Relaxed structures: Pa-3 ZnSe2(100) on F-43m AlSb(100)

1 cell of ZnSe2(100) on 2 of AlSb(100), with [001] along [001]; the film is strained by −1.8% and −1.8% in the plane and +2.1% along its normal. The learned potential PET-MAD placed the film on the substrate, for up to three pairs of terminations. DFT then relaxed up to 6 Å on each side of the interface, with the rest of the substrate held and the rest of the film rigid, and the same atoms of each slab alone.

The interface (16 Al, 16 Sb, 32 Se and 16 Zn atoms), relaxed in r2SCAN+rVV10:
80
Lattice="4.3594 4.3594 0 -4.3594 4.3594 0 0 0 64" pbc="T T F"
Sb 2.084 4.363 6.779
Al 2.192 2.814 8.794
Al 2.196 5.917 8.788
Sb 0.013 2.181 10.189
Sb 0.017 6.556 10.183
Al -4.339 4.366 11.746
Al -0.022 4.369 11.734
Sb -2.18 4.359 13.274
Sb 2.18 4.359 13.274
Al -2.18 2.18 14.815
Al 2.18 2.18 14.815
Sb 0 2.18 16.356
Sb 0 6.539 16.356
Al 0 0 17.898
Al 0 4.359 17.898
Sb -2.18 4.359 19.439
Sb 2.18 4.359 19.439
Al -2.18 2.18 20.98
Al 2.18 2.18 20.98
Sb 0 2.18 22.522
Sb 0 6.539 22.522
Al 0 0 24.063
Al 0 4.359 24.063
Sb -2.18 4.359 25.604
Sb 2.18 4.359 25.604
Al 2.179 2.226 27.13
Al 2.19 6.489 27.156
Sb 0.027 2.066 28.69
Sb -0.025 6.499 28.695
Al -0.775 4.229 29.992
Al -3.418 4.3 30.076
Se 0.467 4.865 32.031
Sb -1.435 6.672 31.951
Se -0.246 0.252 32.228
Zn -3.358 4.419 34.347
Se -2.115 2.418 34.54
Zn 0.391 5.26 34.544
Se -1.845 6.347 34.547
Se -0.315 0.383 36.522
Se 0.588 3.849 36.578
Zn -1.697 2.644 36.944
Zn -1.551 7.02 37.402
Se -2.761 4.793 37.909
Se 0.629 5.756 37.977
Se -0.617 2.641 39.783
Se 2.786 3.591 39.78
Zn -3.749 4.817 40.477
Zn 0.611 4.817 40.476
Se -2.524 2.631 41.175
Se -1.564 6.043 41.171
Se -0.342 0.451 42.986
Se 0.62 3.858 42.988
Zn -1.566 2.639 43.685
Zn -1.564 6.993 43.683
Se -2.794 4.821 44.378
Se 0.611 5.768 44.379
Se -0.617 2.641 46.196
Se 2.786 3.591 46.193
Zn -3.749 4.817 46.89
Zn 0.611 4.817 46.889
Se -2.524 2.631 47.587
Se -1.564 6.043 47.584
Se -0.342 0.451 49.399
Se 0.62 3.858 49.401
Zn -1.566 2.639 50.098
Zn -1.564 6.993 50.096
Se -2.794 4.821 50.791
Se 0.611 5.768 50.792
Se -0.601 2.634 52.584
Se 2.796 3.601 52.584
Zn 0.649 4.738 53.401
Zn -3.82 4.849 53.407
Se -2.545 2.643 53.91
Se -1.555 6.015 53.909
Se -0.316 0.507 55.913
Se 0.669 3.885 55.91
Zn -1.684 2.801 56.246
Zn -1.397 6.87 56.25
Se -2.71 4.903 57.24
Se 0.706 5.851 57.239

The strained slab of Pa-3 ZnSe2(100) alone (32 Se and 16 Zn atoms), relaxed in r2SCAN+rVV10:
48
Lattice="4.3594 4.3594 0 -4.3594 4.3594 0 0 0 38.4" pbc="T T F"
Se -0.556 2.745 7.2
Se 2.894 3.653 7.201
Zn 0.459 0.65 8.222
Zn 0.799 4.669 8.222
Se -2.51 2.675 8.554
Se -1.535 6.06 8.557
Se -0.376 0.472 10.557
Se 0.62 3.835 10.556
Zn -1.657 2.677 11.056
Zn -1.536 6.914 11.062
Se -2.786 4.819 11.887
Se 0.61 5.786 11.885
Se -0.623 2.641 13.697
Se 2.78 3.591 13.694
Zn -3.755 4.816 14.392
Zn 0.604 4.816 14.39
Se -2.53 2.63 15.089
Se -1.57 6.042 15.085
Se -0.348 0.45 16.901
Se 0.614 3.857 16.902
Zn -1.572 2.638 17.599
Zn -1.57 6.992 17.598
Se -2.8 4.82 18.292
Se 0.605 5.767 18.293
Se -0.623 2.641 20.11
Se 2.78 3.591 20.107
Zn -3.755 4.816 20.805
Zn 0.604 4.816 20.803
Se -2.53 2.63 21.502
Se -1.57 6.042 21.498
Se -0.348 0.45 23.314
Se 0.614 3.857 23.315
Zn -1.572 2.638 24.012
Zn -1.57 6.992 24.011
Se -2.8 4.82 24.705
Se 0.605 5.767 24.706
Se -0.607 2.634 26.499
Se 2.79 3.6 26.499
Zn 0.642 4.737 27.315
Zn -3.827 4.848 27.321
Se -2.552 2.642 27.825
Se -1.562 6.014 27.823
Se -0.322 0.506 29.827
Se 0.663 3.884 29.825
Zn -1.69 2.8 30.161
Zn -1.404 6.869 30.164
Se -2.716 4.902 31.155
Se 0.7 5.85 31.153

The interface (16 Al, 16 Sb, 32 Se and 16 Zn atoms), relaxed in r2SCAN+rVV10:
80
Lattice="4.3594 4.3594 0 -4.3594 4.3594 0 0 0 64" pbc="T T F"
Sb -1.899 4.371 7.732
Sb 1.915 4.372 7.726
Al 0.007 0.039 8.464
Al -2.176 2.189 9.312
Al -2.163 6.553 9.312
Sb 0.01 2.143 10.904
Sb 0.01 6.577 10.909
Al 0 0 12.442
Al 0 4.359 12.442
Sb -2.18 4.359 13.983
Sb 2.18 4.359 13.983
Al -2.18 2.18 15.524
Al 2.18 2.18 15.524
Sb 0 2.18 17.066
Sb 0 6.539 17.066
Al 0 0 18.607
Al 0 4.359 18.607
Sb -2.18 4.359 20.148
Sb 2.18 4.359 20.148
Al -2.18 2.18 21.69
Al 2.18 2.18 21.69
Sb 0 2.18 23.231
Sb 0 6.539 23.231
Al 0 0 24.772
Al 0 4.359 24.772
Sb -2.184 4.365 26.252
Sb 2.186 4.407 26.379
Al 2.102 2.131 27.813
Al -2.096 2.313 27.92
Sb -0.013 6.166 29.343
Sb 0.035 1.906 29.428
Al 0.914 3.97 30.73
Se 3.337 3.481 31.117
Se -3.006 5.188 32.447
Se 0.695 4.381 33.123
Zn -0.86 6.276 33.051
Zn -0.454 2.281 33.439
Se -2.837 3.198 33.755
Se -1.594 6.449 35.533
Se -0.663 1.072 35.646
Zn -2.753 4.175 36.089
Zn 1.574 4.199 36.479
Se -0.617 3.025 36.98
Se 0.31 6.412 36.974
Se 2.538 4.23 38.819
Se -2.778 5.18 38.816
Zn -0.593 2.046 39.513
Zn -0.593 6.405 39.514
Se -2.768 3.271 40.207
Se 0.632 4.219 40.211
Se -0.583 1.087 42.024
Se -1.546 6.399 42.023
Zn -2.768 4.222 42.72
Zn 1.59 4.227 42.721
Se -0.593 2.997 43.415
Se 0.362 6.41 43.414
Se 2.538 4.23 45.232
Se -2.778 5.18 45.229
Zn -0.593 2.046 45.926
Zn -0.593 6.405 45.927
Se -2.768 3.271 46.62
Se 0.632 4.219 46.624
Se -0.583 1.087 48.437
Se -1.546 6.399 48.436
Zn -2.768 4.222 49.133
Zn 1.59 4.227 49.134
Se -0.593 2.997 49.828
Se 0.362 6.41 49.827
Se 2.555 4.223 51.621
Se -2.768 5.189 51.621
Zn -0.555 1.967 52.438
Zn -0.665 6.437 52.443
Se -2.759 3.244 52.946
Se 0.61 4.231 52.947
Se -0.535 1.114 54.947
Se -1.52 6.455 54.949
Zn -2.601 4.098 55.286
Zn 1.471 4.389 55.283
Se -0.498 3.08 56.275
Se 0.446 6.491 56.277
